Relaxed structures: SnS2

In SnS2, one Sn atom in 12 (site 1 of 2) was replaced by Mg or Ti. All runs used one cell of 36 atoms, in which the atoms and the lattice relaxed.

Mg substituting for Sn (site 1 of 2) in SnS2 (R-3m), 1 in 12, relaxed in r2SCAN+rVV10 (our DFT code):
{"group": "R-3m", "cell": {"a": 7.315, "c": 53.003}, "sites": [["Mg", "3a", 0, 0, 0], ["S", "6c", 0, 0, 0.1385], ["S", "6c", 0, 0, 0.2501], ["S", "6c", 0, 0, 0.3615], ["S", "18h", 0.0006, 0.5003, 0.1385], ["S", "18h", 0.0006, 0.5003, 0.7498], ["S", "18h", 0.0041, 0.5021, 0.3607], ["Sn", "6c", 0, 0, 0.444], ["Sn", "9e", 0, 0.5, 0], ["Sn", "18h", 0.0003, 0.5001, 0.4441]]}

Mg substituting for Sn (site 1 of 2) in SnS2 (R-3m), 1 in 12, relaxed in rVV10 (our DFT code):
{"group": "R-3m", "cell": {"a": 7.528, "c": 50.702}, "sites": [["Mg", "3a", 0, 0, 0], ["S", "6c", 0, 0, 0.1395], ["S", "6c", 0, 0, 0.2525], ["S", "6c", 0, 0, 0.3626], ["S", "18h", 0.0008, 0.5004, 0.1394], ["S", "18h", 0.0013, 0.5006, 0.6388], ["S", "18h", 0.0015, 0.5007, 0.7475], ["Sn", "6c", 0, 0, 0.4433], ["Sn", "9e", 0, 0.5, 0], ["Sn", "18h", 0.0001, 0.5, 0.4435]]}

Mg substituting for Sn (site 1 of 2) in SnS2 (R-3m), 1 in 12, relaxed in LDA (CP2K) (doubtful: it relaxed to a cell whose proportions differ from the given one's by over 8%):
{"group": "R-3m", "cell": {"a": 7.311, "c": 48.65}, "sites": [["Mg", "3a", 0, 0, 0], ["S", "6c", 0, 0, 0.1405], ["S", "6c", 0, 0, 0.2529], ["S", "6c", 0, 0, 0.3632], ["S", "18h", 0.0006, 0.5003, 0.1405], ["S", "18h", 0.001, 0.5005, 0.7471], ["S", "18h", 0.0024, 0.5012, 0.3623], ["Sn", "6c", 0, 0, 0.4438], ["Sn", "9e", 0, 0.5, 0], ["Sn", "18h", 0.0002, 0.5001, 0.4439]]}

Ti substituting for Sn (site 1 of 2) in SnS2 (R-3m), 1 in 12, relaxed in r2SCAN+rVV10 (our DFT code):
{"group": "R-3m", "cell": {"a": 7.297, "c": 53.562}, "sites": [["S", "6c", 0, 0, 0.1382], ["S", "6c", 0, 0, 0.2499], ["S", "6c", 0, 0, 0.3605], ["S", "18h", 0.0002, 0.5001, 0.8617], ["S", "18h", 0.0003, 0.5002, 0.2498], ["S", "18h", 0.0115, 0.5057, 0.6401], ["Sn", "6c", 0, 0, 0.4443], ["Sn", "9e", 0, 0.5, 0], ["Sn", "18h", 0.0002, 0.5001, 0.4442], ["Ti", "3a", 0, 0, 0]]}

Ti substituting for Sn (site 1 of 2) in SnS2 (R-3m), 1 in 12, relaxed in rVV10 (our DFT code):
{"group": "R-3m", "cell": {"a": 7.452, "c": 52.469}, "sites": [["S", "6c", 0, 0, 0.1394], ["S", "6c", 0, 0, 0.2509], ["S", "6c", 0, 0, 0.3616], ["S", "18h", 0.0005, 0.5002, 0.8605], ["S", "18h", 0.0008, 0.5004, 0.2508], ["S", "18h", 0.0143, 0.5072, 0.6393], ["Sn", "6c", 0, 0, 0.4446], ["Sn", "9e", 0, 0.5, 0], ["Sn", "18h", 0.0004, 0.5002, 0.4443], ["Ti", "3a", 0, 0, 0]]}

Ti substituting for Sn (site 1 of 2) in SnS2 (R-3m), 1 in 12, relaxed in LDA (CP2K):
{"group": "R-3m", "cell": {"a": 7.239, "c": 50.453}, "sites": [["S", "6c", 0, 0, 0.14], ["S", "6c", 0, 0, 0.2513], ["S", "6c", 0, 0, 0.3621], ["S", "18h", 0.0005, 0.5002, 0.8597], ["S", "18h", 0.0009, 0.5004, 0.2512], ["S", "18h", 0.0142, 0.5071, 0.6386], ["Sn", "6c", 0, 0, 0.4448], ["Sn", "9e", 0, 0.5, 0], ["Sn", "18h", 0.0006, 0.5003, 0.4445], ["Ti", "3a", 0, 0, 0]]}
